Relaxed structures from a DFT study of one Kr atom in amorphous SiO2 of low density

They can include metastable forms, forms that only their symmetry keeps from distorting, and reference structures, such as a clean host or a free molecule. Many lattices were held, and may come from another functional. Learned potentials proposed many of the starting structures, and made any amorphous part.

A cell of the film with one added Kr (1 Kr, 72 O and 36 Si atoms), relaxed in r2SCAN+rVV10:
109
Lattice="12.6219 -0.3229 -0.1743 -0.3247 11.9577 0.0603 -0.176 0.0617 12.094" pbc="T T T"
O 9.448 7.746 -0.007
Si 10.415 6.429 0.162
O 2.927 3.039 0.408
O 9.646 5.13 0.747
Si 9 9.17 0.655
O 4.265 0.292 0.77
O 8.842 0.606 1.033
O 4.861 4.715 1.023
O 11.658 6.865 1.081
Si 8.229 4.507 1.155
O 0.007 10.099 1.233
Si 1.381 10.939 1.175
Si 5.987 9.128 1.336
O 7.594 9.031 1.453
Si 3.586 3.884 1.612
O 10.064 9.611 1.772
O 2.696 10.205 1.839
O 8.407 3.057 1.862
O 1.449 0.312 2.042
O 5.289 7.864 2.067
O 5.392 10.459 2.068
Si 3.966 11.222 2.106
O 2.516 4.933 2.171
O 7.614 5.628 2.15
Si 8.943 1.589 2.32
Si 11.557 9.717 2.302
Si 12.324 7.018 2.535
O 1.312 7.188 2.634
O 4.039 2.874 2.791
O 10.466 1.724 2.861
O 11.954 8.44 3.183
Si 2.26 6.052 3.295
O 11.706 11.002 3.257
O 4.066 -0.016 3.466
Si 0.762 0.243 3.52
O 11.689 5.93 3.525
O 8.105 0.963 3.563
O 6.138 4.126 3.586
Si 5.033 7.515 3.636
Si 7.112 5.387 3.652
O 3.662 6.675 3.798
O 0.297 1.689 4.016
Si 5.055 3.061 4.032
Si 11.457 1.993 4.111
O 6.296 6.663 4.201
O 11.75 3.549 4.298
O 5.778 1.675 4.404
O 1.415 5.358 4.503
O 4.973 8.868 4.492
O 8.391 4.992 4.559
O 1.445 11.509 4.644
Si -0.197 5.29 4.749
Si 7.04 0.732 4.753
O 6.267 11.14 4.929
Si 2.991 11.859 4.978
O 4.28 3.577 5.356
O 10.819 1.453 5.52
Si 5.229 10.053 5.548
O 3.288 1.246 5.81
O 3.783 10.74 5.834
Si 8.427 4.581 6.115
O 12.122 5.431 6.084
O 7.534 1.2 6.239
O 9.668 3.627 6.473
O 7.088 3.759 6.51
Si 3.921 2.537 6.551
Si 10.644 2.376 6.843
O 8.457 5.978 6.917
O 5.809 9.454 6.916
Si 6.867 2.32 7.234
O 12.068 3.046 7.255
O 5.264 2.117 7.383
O 2.865 3.249 7.528
Si 12.292 4.644 7.481
Kr 0.842 0.182 8.137
O 10.056 1.59 8.131
O 1.167 5.204 8.185
Si 7.781 6.436 8.304
O 7.511 8.033 8.339
Si 6.114 8.868 8.375
O 11.171 5.195 8.482
O 6.349 5.693 8.493
Si 2.534 4.454 8.556
O 3.728 5.536 8.588
O 7.604 2.284 8.679
O 4.94 7.857 8.884
Si 5.011 6.269 9.209
Si 9.087 2.106 9.342
O 6.224 10.09 9.42
O 8.777 5.963 9.468
Si 10.12 5.092 9.69
O 9.668 3.53 9.909
O 2.346 3.824 10.029
O 9.029 1.005 10.529
O 3.207 1.401 10.543
O 4.065 11.066 10.595
O 5.178 6.017 10.81
Si 5.579 10.548 10.822
O 4.835 3.427 10.891
O 10.854 5.88 10.895
Si 3.281 2.938 10.983
Si 3.413 0.06 11.394
O 6.499 11.742 11.443
Si 8.414 0.013 11.661
Si 5.473 4.691 11.7
O 8.741 10.466 11.679
O 1.622 11.366 11.748
O 5.486 9.283 11.845
O 7.05 4.451 11.972

A cell of the film with one added Kr (1 Kr, 72 O and 36 Si atoms), relaxed in r2SCAN+rVV10:
109
Lattice="12.6219 -0.3229 -0.1743 -0.3247 11.9577 0.0603 -0.176 0.0617 12.094" pbc="T T T"
O 9.452 7.759 -0.001
Si 10.418 6.442 0.171
O 2.931 3.056 0.419
Si 9.009 9.186 0.659
O 4.278 0.312 0.785
O 9.65 5.143 0.757
O 8.854 0.62 1.04
O 4.864 4.733 1.035
O 11.66 6.881 1.091
Si 8.233 4.521 1.167
O 0.025 10.112 1.243
Si 1.398 10.953 1.187
Si 6.002 9.147 1.35
O 7.609 9.049 1.467
Si 3.59 3.899 1.623
O 10.082 9.632 1.764
O 8.411 3.07 1.873
O 2.713 10.219 1.851
O 1.464 0.325 2.055
O 5.302 7.883 2.078
O 5.408 10.479 2.082
Si 3.98 11.239 2.119
O 2.518 4.946 2.183
O 7.622 5.644 2.163
Si 8.951 1.602 2.328
Si 11.569 9.734 2.307
Si 12.328 7.034 2.543
O 1.315 7.203 2.639
O 4.044 2.888 2.8
O 10.474 1.742 2.867
O 11.962 8.457 3.19
Si 2.264 6.069 3.304
O 11.714 11.018 3.264
O 4.073 -0.001 3.48
Si 0.771 0.259 3.53
O 11.692 5.949 3.536
O 8.116 0.971 3.57
O 6.144 4.14 3.595
Si 5.04 7.531 3.645
Si 7.116 5.401 3.663
O 3.665 6.695 3.803
O 0.305 1.705 4.023
Si 5.062 3.073 4.04
Si 11.465 2.01 4.117
O 6.295 6.672 4.213
O 11.76 3.566 4.304
O 5.788 1.69 4.408
O 1.42 5.381 4.515
O 4.983 8.883 4.503
O 8.396 5.007 4.571
O 1.451 11.524 4.656
Si 7.049 0.746 4.761
Si -0.192 5.309 4.759
O 6.267 11.159 4.941
Kr 8.954 8.848 5.025
Si 2.998 11.87 4.992
O 4.286 3.585 5.365
O 10.826 1.47 5.525
Si 5.236 10.067 5.56
O 3.294 1.253 5.829
O 3.788 10.748 5.845
Si 8.432 4.595 6.127
O 12.124 5.446 6.094
O 7.546 1.216 6.246
O 9.674 3.642 6.484
O 7.093 3.772 6.521
Si 3.929 2.547 6.563
Si 10.65 2.39 6.85
O 8.462 5.989 6.931
O 5.818 9.468 6.928
Si 6.875 2.333 7.243
O 12.075 3.059 7.262
O 5.274 2.126 7.392
O 2.878 3.262 7.542
Si 12.299 4.657 7.489
O 10.064 1.603 8.137
O 1.176 5.216 8.189
Si 7.787 6.45 8.318
O 7.519 8.047 8.353
Si 6.122 8.884 8.388
O 11.181 5.21 8.493
O 6.355 5.708 8.508
Si 2.543 4.469 8.566
O 3.734 5.554 8.6
O 7.613 2.296 8.688
O 4.948 7.874 8.896
Si 5.017 6.286 9.222
Si 9.097 2.119 9.348
O 6.233 10.107 9.431
O 8.785 5.976 9.48
Si 10.13 5.105 9.7
O 9.678 3.543 9.915
O 2.352 3.842 10.039
O 9.041 1.02 10.536
O 3.214 1.417 10.554
O 4.077 11.084 10.609
O 5.182 6.035 10.823
Si 5.591 10.566 10.834
O 4.84 3.445 10.903
O 10.861 5.892 10.906
Si 3.286 2.955 10.994
Si 3.426 0.078 11.408
O 6.508 11.763 11.452
Si 8.424 0.029 11.668
Si 5.476 4.709 11.712
O 8.745 10.48 11.681
O 1.636 11.384 11.761
O 5.502 9.302 11.858
O 7.053 4.467 11.985

A cell of the film with one added Kr (1 Kr, 72 O and 36 Si atoms), relaxed in r2SCAN+rVV10:
109
Lattice="12.6219 -0.3229 -0.1743 -0.3247 11.9577 0.0603 -0.176 0.0617 12.094" pbc="T T T"
O 9.448 7.763 -0.011
Si 10.418 6.448 0.157
O 2.929 3.062 0.405
Si 9.002 9.189 0.649
O 9.649 5.148 0.741
O 4.267 0.314 0.77
O 8.848 0.627 1.026
O 4.864 4.737 1.019
O 11.662 6.886 1.074
Si 8.233 4.526 1.151
O 0.017 10.11 1.233
Si 1.389 10.953 1.173
Si 5.994 9.151 1.332
O 7.601 9.049 1.454
Si 3.589 3.906 1.608
O 10.072 9.636 1.76
O 2.706 10.22 1.835
O 8.412 3.077 1.859
O 1.457 0.324 2.041
O 7.62 5.647 2.146
O 5.292 7.888 2.061
O 5.401 10.483 2.063
Si 3.972 11.241 2.104
O 2.52 4.956 2.167
Si 8.95 1.608 2.314
Si 11.561 9.734 2.297
Si 12.325 7.035 2.529
O 1.314 7.211 2.63
O 4.042 2.895 2.786
O 10.474 1.743 2.852
O 11.948 8.454 3.18
Si 2.264 6.076 3.291
O 11.712 11.016 3.255
O 4.069 0.003 3.465
Si 0.768 0.257 3.518
O 11.693 5.944 3.516
O 8.113 0.982 3.557
O 6.141 4.146 3.582
Si 7.115 5.407 3.647
Si 5.039 7.537 3.63
O 3.665 6.7 3.793
O 0.302 1.702 4.014
Si 5.059 3.079 4.026
Si 11.463 2.011 4.104
O 6.3 6.684 4.194
O 11.762 3.565 4.291
O 5.784 1.694 4.394
O 1.421 5.383 4.5
O 4.982 8.891 4.486
O 8.394 5.012 4.555
O 1.451 11.524 4.644
Si 7.047 0.753 4.747
Si -0.191 5.309 4.743
O 6.275 11.162 4.927
Si 2.997 11.875 4.978
O 4.285 3.592 5.351
O 10.82 1.476 5.512
Si 5.238 10.073 5.545
O 3.291 1.259 5.814
O 3.793 10.758 5.832
Si 8.431 4.605 6.113
O 12.125 5.449 6.077
O 7.543 1.225 6.232
Si 3.927 2.553 6.549
O 9.672 3.651 6.471
O 7.092 3.782 6.508
Si 10.648 2.398 6.836
O 8.461 6.003 6.912
O 5.82 9.47 6.911
Si 6.874 2.342 7.23
O 12.073 3.064 7.248
O 5.272 2.134 7.377
O 2.875 3.267 7.527
Si 12.299 4.662 7.474
O 10.061 1.61 8.123
O 1.176 5.222 8.175
Si 7.789 6.459 8.302
O 7.52 8.056 8.343
Si 6.122 8.89 8.373
O 11.182 5.216 8.479
O 6.358 5.716 8.491
Si 2.542 4.475 8.551
O 3.736 5.558 8.583
O 7.611 2.304 8.674
O 4.948 7.879 8.881
Si 5.018 6.291 9.206
Si 9.095 2.125 9.336
O 6.227 10.115 9.414
O 8.787 5.983 9.463
Kr 11.378 9.297 9.522
Si 10.13 5.111 9.685
O 9.677 3.548 9.901
O 2.352 3.849 10.025
O 9.037 1.024 10.523
O 3.205 1.421 10.541
O 4.068 11.087 10.594
O 5.183 6.037 10.806
Si 5.584 10.573 10.817
O 4.839 3.447 10.888
O 10.861 5.896 10.892
Si 3.284 2.958 10.98
Si 3.416 0.081 11.393
O 6.502 11.77 11.435
Si 8.417 0.034 11.654
Si 5.477 4.711 11.696
O 8.736 10.484 11.673
O 1.626 11.383 11.746
O 5.498 9.308 11.84
O 7.053 4.469 11.969

A cell of the film with one added Kr (1 Kr, 72 O and 36 Si atoms), relaxed in r2SCAN+rVV10:
109
Lattice="12.6219 -0.3229 -0.1743 -0.3247 11.9577 0.0603 -0.176 0.0617 12.094" pbc="T T T"
O 9.443 7.763 -0.022
Si 10.408 6.445 0.147
O 2.917 3.06 0.393
Si 8.991 9.186 0.639
O 9.639 5.146 0.731
O 4.254 0.308 0.761
O 8.833 0.62 1.018
O 4.854 4.734 1.007
Si 8.223 4.521 1.14
O 11.653 6.879 1.067
O 0 10.107 1.223
Si 1.373 10.948 1.164
Si 5.978 9.141 1.32
O 7.586 9.044 1.438
Si 3.577 3.904 1.595
O 8.404 3.072 1.848
O 10.055 9.63 1.756
O 2.69 10.214 1.825
O 1.442 0.319 2.033
O 7.608 5.642 2.135
O 5.28 7.878 2.051
O 5.384 10.473 2.051
Si 3.957 11.234 2.093
O 2.508 4.955 2.154
Si 8.937 1.603 2.305
Si 11.546 9.73 2.29
Si 12.313 7.031 2.523
O 1.302 7.208 2.629
O 10.461 1.735 2.845
O 4.029 2.893 2.774
O 11.936 8.451 3.172
O 11.697 11.012 3.247
Si 2.253 6.069 3.283
O 4.056 -0.004 3.454
Si 0.754 0.252 3.511
O 8.099 0.979 3.548
O 11.68 5.939 3.508
O 6.131 4.139 3.571
Si 7.104 5.4 3.636
Si 5.027 7.53 3.621
O 3.654 6.692 3.786
O 0.289 1.697 4.007
Si 5.046 3.074 4.014
Si 11.449 2.005 4.097
O 6.288 6.677 4.184
O 11.746 3.56 4.282
O 5.768 1.688 4.384
O 8.384 5.006 4.543
O 1.409 5.372 4.489
O 4.97 8.884 4.476
O 1.438 11.519 4.635
Si 7.032 0.748 4.737
Si -0.204 5.302 4.734
O 6.262 11.156 4.915
Si 2.984 11.87 4.967
O 4.271 3.588 5.338
O 10.806 1.471 5.506
Si 5.226 10.067 5.533
O 3.277 1.255 5.803
O 3.78 10.753 5.821
Si 8.418 4.6 6.101
O 12.114 5.443 6.068
O 7.526 1.22 6.223
Si 3.912 2.55 6.537
O 9.659 3.647 6.463
O 7.079 3.778 6.495
Si 10.634 2.393 6.829
O 8.448 5.999 6.899
O 5.807 9.466 6.9
Si 6.858 2.339 7.219
O 12.059 3.06 7.241
O 5.257 2.133 7.367
O 2.859 3.265 7.514
Si 12.287 4.658 7.466
O 10.046 1.606 8.116
O 1.162 5.219 8.167
Si 7.775 6.454 8.289
O 7.505 8.051 8.331
Si 6.107 8.885 8.362
Si 2.529 4.471 8.541
O 11.168 5.214 8.468
O 6.343 5.712 8.476
O 3.723 5.552 8.574
O 7.595 2.304 8.664
O 4.933 7.874 8.87
Si 5.006 6.286 9.195
Si 9.078 2.123 9.327
O 6.211 10.11 9.404
O 8.772 5.978 9.45
Si 10.116 5.108 9.675
O 9.664 3.546 9.893
O 2.338 3.841 10.013
O 9.017 1.023 10.515
O 3.196 1.416 10.531
O 4.053 11.079 10.587
O 5.18 6.032 10.794
Si 5.568 10.563 10.809
O 4.827 3.443 10.876
O 10.848 5.897 10.88
Si 3.272 2.954 10.968
Kr 1.995 7.524 11.339
Si 3.403 0.076 11.384
O 6.489 11.758 11.43
Si 8.403 0.029 11.645
Si 5.467 4.706 11.684
O 8.73 10.482 11.663
O 1.611 11.382 11.738
O 5.48 9.295 11.828
O 7.043 4.461 11.958

A cell of the film with one added Kr (1 Kr, 72 O and 36 Si atoms), relaxed in r2SCAN+rVV10:
109
Lattice="12.6219 -0.3229 -0.1743 -0.3247 11.9577 0.0603 -0.176 0.0617 12.094" pbc="T T T"
Kr 12.233 2.417 0.014
O 9.463 7.773 -0.01
Si 10.43 6.456 0.159
O 2.964 3.057 0.404
O 9.664 5.158 0.75
Si 9.012 9.198 0.651
O 4.277 0.323 0.768
O 8.853 0.629 1.032
O 4.888 4.738 1.02
O 11.676 6.892 1.074
Si 8.246 4.533 1.151
O 0.016 10.136 1.223
Si 1.392 10.973 1.169
Si 6.001 9.154 1.332
O 7.609 9.059 1.452
Si 3.609 3.911 1.607
O 10.077 9.639 1.769
O 2.706 10.233 1.829
O 8.421 3.082 1.855
O 1.467 0.341 2.044
O 2.531 4.963 2.147
O 7.628 5.65 2.148
O 5.305 7.889 2.062
O 5.402 10.484 2.061
Si 3.976 11.248 2.101
Si 8.949 1.613 2.318
Si 11.57 9.748 2.295
Si 12.341 7.047 2.528
O 1.328 7.216 2.628
O 4.047 2.908 2.795
O 10.467 1.743 2.872
O 11.973 8.471 3.173
Si 2.275 6.074 3.281
O 11.716 11.033 3.251
O 4.073 0.009 3.462
Si 0.771 0.273 3.518
O 11.706 5.962 3.522
O 8.102 0.989 3.555
O 6.154 4.147 3.589
Si 7.126 5.41 3.65
Si 5.047 7.537 3.63
O 3.677 6.692 3.788
O 0.304 1.719 4.012
Si 5.065 3.088 4.035
Si 11.464 2.02 4.113
O 6.309 6.686 4.196
O 11.755 3.578 4.291
O 5.779 1.699 4.407
O 1.43 5.374 4.486
O 4.981 8.89 4.487
O 8.406 5.014 4.556
O 1.452 11.539 4.644
Si 7.043 0.755 4.749
Si -0.182 5.315 4.741
O 6.273 11.164 4.923
Si 3 11.886 4.975
O 4.288 3.604 5.358
O 10.832 1.483 5.524
Si 5.235 10.076 5.541
O 3.295 1.269 5.814
O 3.79 10.763 5.827
Si 8.438 4.607 6.114
O 12.147 5.452 6.078
O 7.543 1.224 6.234
O 9.68 3.657 6.478
O 7.099 3.783 6.507
Si 3.93 2.561 6.552
Si 10.656 2.405 6.847
O 8.465 6.008 6.909
O 5.814 9.478 6.91
Si 6.876 2.344 7.23
O 12.081 3.071 7.259
O 5.274 2.141 7.38
O 2.877 3.273 7.532
Si 12.309 4.67 7.479
O 10.066 1.617 8.132
O 1.182 5.229 8.187
Si 7.793 6.471 8.297
O 7.521 8.067 8.331
Si 6.122 8.899 8.37
O 11.185 5.228 8.476
O 6.364 5.725 8.491
Si 2.55 4.482 8.557
O 3.744 5.565 8.584
O 7.61 2.304 8.675
O 4.951 7.887 8.884
Si 5.025 6.298 9.207
Si 9.093 2.136 9.338
O 6.232 10.123 9.413
O 8.794 6.008 9.459
Si 10.131 5.126 9.68
O 9.662 3.569 9.891
O 2.369 3.856 10.033
O 9.037 1.038 10.529
O 3.23 1.428 10.531
O 4.076 11.087 10.598
O 5.192 6.045 10.808
Si 5.592 10.574 10.819
O 4.863 3.455 10.881
O 10.865 5.905 10.89
Si 3.31 2.963 10.976
Si 3.428 0.09 11.391
O 6.511 11.769 11.44
Si 8.426 0.041 11.657
Si 5.495 4.719 11.694
O 8.753 10.494 11.675
O 1.632 11.406 11.744
O 5.506 9.306 11.839
O 7.073 4.482 11.964

A cell of the film with one added Kr (1 Kr, 72 O and 36 Si atoms), relaxed in r2SCAN+rVV10:
109
Lattice="12.6219 -0.3229 -0.1743 -0.3247 11.9577 0.0603 -0.176 0.0617 12.094" pbc="T T T"
O 9.449 7.738 -0.012
Si 10.406 6.415 0.159
O 2.894 3.041 0.425
Si 8.991 9.163 0.643
O 9.627 5.117 0.733
O 4.242 0.275 0.784
O 8.83 0.591 1.032
O 4.845 4.705 1.027
O 11.649 6.84 1.085
Si 8.217 4.486 1.155
Si 1.381 10.888 1.199
Si 5.979 9.122 1.331
O 0.015 10.036 1.273
O 7.586 9.014 1.441
Si 3.561 3.89 1.62
O 10.054 9.624 1.754
O 8.408 3.043 1.872
O 2.706 10.169 1.859
O 1.443 0.266 2.056
O 7.602 5.609 2.148
O 5.275 7.86 2.06
O 5.397 10.456 2.069
Si 3.963 11.203 2.118
O 2.498 4.956 2.163
Si 8.936 1.57 2.322
Si 11.535 9.688 2.319
Si 12.292 6.994 2.548
O 1.285 7.203 2.669
O 4.005 2.885 2.808
O 10.461 1.699 2.864
O 11.873 8.398 3.206
Si 2.245 6.06 3.303
O 11.698 10.967 3.278
O 4.058 -0.035 3.479
Si 0.755 0.208 3.533
O 11.672 5.882 3.518
O 8.095 0.947 3.563
O 6.115 4.124 3.593
Si 5.024 7.513 3.631
Si 7.097 5.379 3.651
O 3.649 6.679 3.801
O 0.29 1.655 4.021
Si 5.035 3.056 4.04
Si 11.451 1.964 4.115
O 6.287 6.662 4.193
O 11.76 3.515 4.309
O 5.767 1.67 4.395
O 1.411 5.346 4.507
O 4.968 8.869 4.483
O 8.376 4.984 4.559
O 1.44 11.482 4.661
Si 7.028 0.727 4.753
Si -0.2 5.263 4.751
O 6.256 11.136 4.942
Si 2.985 11.838 4.991
O 4.269 3.562 5.372
O 10.807 1.433 5.524
Si 5.224 10.04 5.553
O 3.28 1.225 5.823
O 3.778 10.722 5.849
Si 8.418 4.574 6.116
O 12.115 5.412 6.082
O 7.527 1.201 6.236
O 9.658 3.617 6.469
O 7.078 3.755 6.515
Si 3.912 2.517 6.564
Si 10.633 2.364 6.842
O 8.454 5.972 6.917
O 5.804 9.423 6.913
Si 6.859 2.315 7.237
O 12.058 3.03 7.256
O 5.26 2.101 7.389
O 2.856 3.22 7.547
Si 12.289 4.628 7.48
O 10.044 1.579 8.13
O 1.166 5.188 8.179
Si 7.778 6.427 8.306
O 7.505 8.023 8.353
Si 6.103 8.851 8.38
O 11.171 5.185 8.483
O 6.349 5.68 8.491
Si 2.528 4.436 8.564
O 3.729 5.51 8.588
O 7.596 2.279 8.682
O 4.933 7.837 8.892
Si 5.009 6.247 9.211
Si 9.08 2.098 9.342
O 6.199 10.083 9.415
O 8.777 5.953 9.468
Si 10.12 5.081 9.69
O 9.666 3.52 9.908
O 2.328 3.819 10.04
O 9.021 0.999 10.531
O 3.148 1.385 10.572
O 4.049 11.07 10.597
O 5.183 5.984 10.808
Si 5.561 10.547 10.819
O 4.808 3.395 10.909
O 10.854 5.868 10.895
Si 3.248 2.923 11.002
Si 3.387 0.04 11.41
Kr 1.994 7.36 11.362
O 6.486 11.739 11.436
Si 8.401 0.005 11.656
Si 5.458 4.66 11.705
O 8.723 10.456 11.665
O 5.469 9.282 11.842
O 1.61 11.315 11.768
O 7.033 4.409 11.98

A cell of the film with one added Kr (1 Kr, 72 O and 36 Si atoms), relaxed in r2SCAN+rVV10:
109
Lattice="12.0063 -0.0987 -0.417 -0.0958 12.1549 0.129 -0.4126 0.1279 12.502" pbc="T T T"
O 10.194 1.203 -0.219
O 7.917 2.518 -0.08
Si 7.579 4.076 -0.04
O 1.88 4.345 0.017
Si 10.812 10.119 0.102
O 11.822 11.393 0.12
O 8.913 4.938 0.349
O 1.625 7.007 0.288
O 11.698 8.779 0.275
O 7.889 12.049 0.283
O 0.767 1.861 0.493
Si 0.593 3.472 0.5
Si 1.279 8.53 0.708
O 7.237 9.53 0.698
Si 7.128 7.919 0.772
O 6.459 4.312 1.109
O 9.691 10.317 1.253
Si 8.121 10.767 1.259
O 8.515 7.337 1.4
Si 9.117 5.859 1.679
O 5.871 7.527 1.719
O 0.202 3.985 1.964
O 10.669 5.969 2.082
O 1.808 8.688 2.228
Si 6.733 4.467 2.694
O 8.224 5.14 2.846
O 7.692 11.126 2.789
Si -0.018 5.231 2.953
O 1.252 6.223 3.025
Si 5.299 7.027 3.155
O 3.716 7.222 3.245
O 5.599 5.435 3.302
Si 2.147 7.546 3.333
O 6.732 2.999 3.364
O 8.559 1.087 4.012
O 11.748 4.454 3.972
Kr 0.365 1.012 4.244
Si 8.332 11.61 4.207
O 6.036 7.859 4.353
O 9.691 10.732 4.398
Si 7.529 2.243 4.548
O 8.661 8.245 4.494
O 11.307 8.589 4.681
O 1.803 8.08 4.819
Si 9.865 9.234 5.01
Si 7.359 7.577 5.24
O 8.324 3.377 5.357
Si 11.404 5.008 5.438
O 7.395 5.961 5.388
O 6.449 1.529 5.52
O 9.871 5.463 5.518
O 7.446 11.328 5.56
Si 0.554 7.967 5.842
Si 8.441 4.865 5.94
O 0.292 6.406 6.165
Si 6.513 0.109 6.294
O 4.988 11.514 6.301
O 11.622 3.805 6.466
O 9.77 9.326 6.628
O 7.4 8.199 6.756
O 3.275 9.572 7.114
O 2.556 12.124 7.19
O 0.886 8.646 7.275
Si 3.804 11.081 7.289
O 8.23 4.741 7.545
Si 8.816 8.421 7.559
O 6.922 0.433 7.846
O 1.355 2.202 7.821
O 9.52 6.984 7.841
O 10.797 1.672 7.88
Si -0.071 2.927 8.095
Si 2.231 8.847 8.138
Si 1.851 0.726 8.25
Si 8.765 5.794 8.647
O 2.857 7.443 8.664
Si 11.126 0.369 8.809
O 4.416 11.126 8.787
O 0.424 12.024 8.775
O 9.807 11.479 8.917
O 8.667 9.099 8.989
Si 6.955 0.343 9.476
O 2.901 0.89 9.49
O 0.001 3.775 9.46
O 7.62 6.513 9.509
O 1.971 9.743 9.491
O 9.751 5 9.614
O 5.066 6.544 9.789
Si 8.884 10.459 9.788
O 7.377 11.012 9.985
Si 4.036 12.079 10.041
Si 11.206 4.588 10.099
Si 3.602 7.113 10.07
O 5.523 0.698 10.184
O 11.443 0.855 10.316
O 8.022 1.291 10.272
Si 6.445 6.323 10.585
O 0.133 5.984 10.777
O 2.781 6.019 10.919
O 3.678 8.469 10.972
Si 2.683 9.749 10.976
O 6.548 4.784 11.094
O 9.608 10.182 11.193
O 3.527 11.11 11.23
O 11.011 3.811 11.504
Si 1.424 5.914 11.762
O 6.535 7.385 11.805
Si 11.288 0.864 11.917
Si 8.217 1.312 11.902
O 1.599 9.643 12.159

A cell of the film with one added Kr (1 Kr, 72 O and 36 Si atoms), relaxed in r2SCAN+rVV10:
109
Lattice="12.0063 -0.0987 -0.417 -0.0958 12.1549 0.129 -0.4126 0.1279 12.502" pbc="T T T"
O 10.19 1.207 -0.225
O 7.912 2.522 -0.083
Si 7.574 4.08 -0.043
O 1.88 4.347 0.015
Si 10.809 10.121 0.097
O 11.817 11.397 0.115
O 8.907 4.942 0.347
O 1.629 7.01 0.287
O 11.696 8.78 0.272
O 7.887 12.052 0.278
O 0.762 1.865 0.491
Si 0.59 3.476 0.497
Si 1.277 8.532 0.708
O 7.232 9.533 0.697
Si 7.125 7.922 0.772
O 6.454 4.316 1.105
O 9.687 10.318 1.247
Si 8.118 10.771 1.255
O 8.511 7.34 1.401
Si 9.112 5.861 1.679
O 5.867 7.528 1.717
O 0.199 3.989 1.961
O 10.664 5.97 2.083
O 1.804 8.689 2.228
Si 6.728 4.468 2.691
O 8.219 5.141 2.844
O 7.692 11.13 2.786
Si -0.022 5.232 2.953
O 1.246 6.226 3.026
Si 5.295 7.028 3.154
O 3.711 7.223 3.244
O 5.595 5.436 3.301
Si 2.142 7.548 3.332
O 6.728 3 3.359
O 8.559 1.091 4.01
O 11.746 4.452 3.971
Si 8.332 11.614 4.204
O 6.032 7.861 4.351
O 9.693 10.737 4.394
Si 7.524 2.243 4.543
O 8.656 8.251 4.492
O 11.303 8.59 4.681
O 1.799 8.082 4.819
Si 9.861 9.239 5.007
Si 7.354 7.581 5.238
O 8.312 3.379 5.358
Si 11.399 5.009 5.436
O 7.39 5.965 5.388
O 6.443 1.524 5.509
O 9.866 5.462 5.511
O 7.445 11.329 5.556
Si 0.55 7.969 5.841
Si 8.436 4.867 5.938
O 0.287 6.407 6.163
Si 6.51 0.108 6.29
O 4.986 11.512 6.3
O 11.618 3.81 6.469
O 9.765 9.333 6.624
O 7.395 8.203 6.754
O 3.27 9.576 7.115
O 2.556 12.13 7.19
O 0.883 8.646 7.275
Si 3.801 11.085 7.29
O 8.232 4.745 7.543
Si 8.812 8.427 7.556
O 6.92 0.435 7.841
O 1.354 2.207 7.82
O 9.517 6.991 7.836
O 10.795 1.679 7.882
Kr 4.845 3.534 7.948
Si -0.072 2.932 8.097
Si 2.227 8.85 8.138
Si 1.849 0.73 8.251
Si 8.766 5.799 8.643
O 2.855 7.446 8.663
Si 11.124 0.374 8.807
O 4.413 11.13 8.787
O 0.422 12.029 8.773
O 9.805 11.483 8.914
O 8.662 9.104 8.985
Si 6.951 0.349 9.472
O 2.895 0.891 9.494
O 0.005 3.78 9.461
O 7.62 6.515 9.507
O 1.967 9.745 9.491
O 9.755 5.007 9.609
O 5.068 6.557 9.786
Si 8.881 10.463 9.784
O 7.375 11.018 9.983
Si 4.033 12.083 10.042
Si 11.209 4.594 10.097
Si 3.6 7.118 10.069
O 5.521 0.701 10.184
O 11.442 0.858 10.313
O 8.017 1.298 10.267
Si 6.444 6.328 10.583
O 0.137 5.989 10.776
O 2.785 6.019 10.918
O 3.674 8.472 10.973
Si 2.68 9.753 10.976
O 6.543 4.788 11.09
O 9.605 10.183 11.188
O 3.525 11.113 11.231
O 11.009 3.818 11.501
Si 1.427 5.917 11.762
O 6.535 7.388 11.804
Si 11.284 0.867 11.914
Si 8.213 1.316 11.897
O 1.597 9.648 12.16
